Computed properties of K2ZnCdAs2 (P-4m2)

This crystal was built from CsCdAs (P4/nmm; itself a constructed crystal) by replacing 50% of the Cd by Zn in an ordered pattern, then replacing Cs by K.

The geometry is from HSE06 (VASP, 450 eV cutoff) under symmetry constraints. Single-point runs followed with M11-L (VASP). Values from r2SCAN (VASP) and the machine-learned potential PET-OMat-S follow a separate relaxation.

Computing times, on virtual CPUs of a shared Intel Xeon server
Method | k-points | One run
HSE06 (VASP) | 5×5×3 | 6.2 min on 16 CPUs
r2SCAN (VASP) | 9×9×5 | 5.7 min on 1 CPU
M11-L (VASP) | 9×9×5 | 27 min on 2 CPUs
M06-SX (VASP) | 5×5×3 | 2.9 min on 16 CPUs
PET-OMat-S | n/a | under 1 s on 1 CPU
One run is the wall time to compute the 6-atom cell from scratch, at fixed geometry with those k-points, plus any analysis of its bands, orbitals and charges, which differs between methods. Semilocal runs correct the energies, forces and stresses of HSE06 (VASP) for a coarse k-mesh, and a single run's time leaves them out.

M11-L is a meta-GGA of the Minnesota family, with one local exchange at short range and another at long range. M11-L typically makes a semiconductor's gap 0.6 eV too narrow.

The crystal is tetragonal (P-4m2). Its primitive cell in extended XYZ format, in Å:
6
Lattice="0 -4.4647 0 4.4647 0 0 0 0 7.9055" pbc="T T T"
As 2.232 0 6.346
As 0 -2.232 1.559
Zn 0 0 0
Cd 2.232 -2.232 0
K 2.232 0 2.749
K 0 -2.232 5.157

Property | Method and value
Band gap (eV) | HSE06 gives 0.82, r2SCAN gives 0.50, M11-L gives 0.65
Formation energy (eV/atom) | HSE06 gives −0.494, r2SCAN gives −0.536, PET-OMat-S gives −0.405
Volume per atom (Å³) | HSE06 gives 26.26, r2SCAN gives 26.00, PET-OMat-S gives 27.03
Bulk modulus (GPa) | PET-OMat-S gives 24
Harmonic-mean electron mass (m_e) | r2SCAN gives 0.153, M11-L gives 0.163
Harmonic-mean hole mass (m_e) | M11-L gives 0.65

In HSE06 the gap is nearly direct. Local-orbital LDA in the program GPAW disagrees on the band gap, giving 0.00 eV. PBEsol in the program VASP disagrees on the band gap, giving 0.13 eV.

At 0 K, PET-OMat-S finds no imaginary vibration in a supercell of 48 atoms.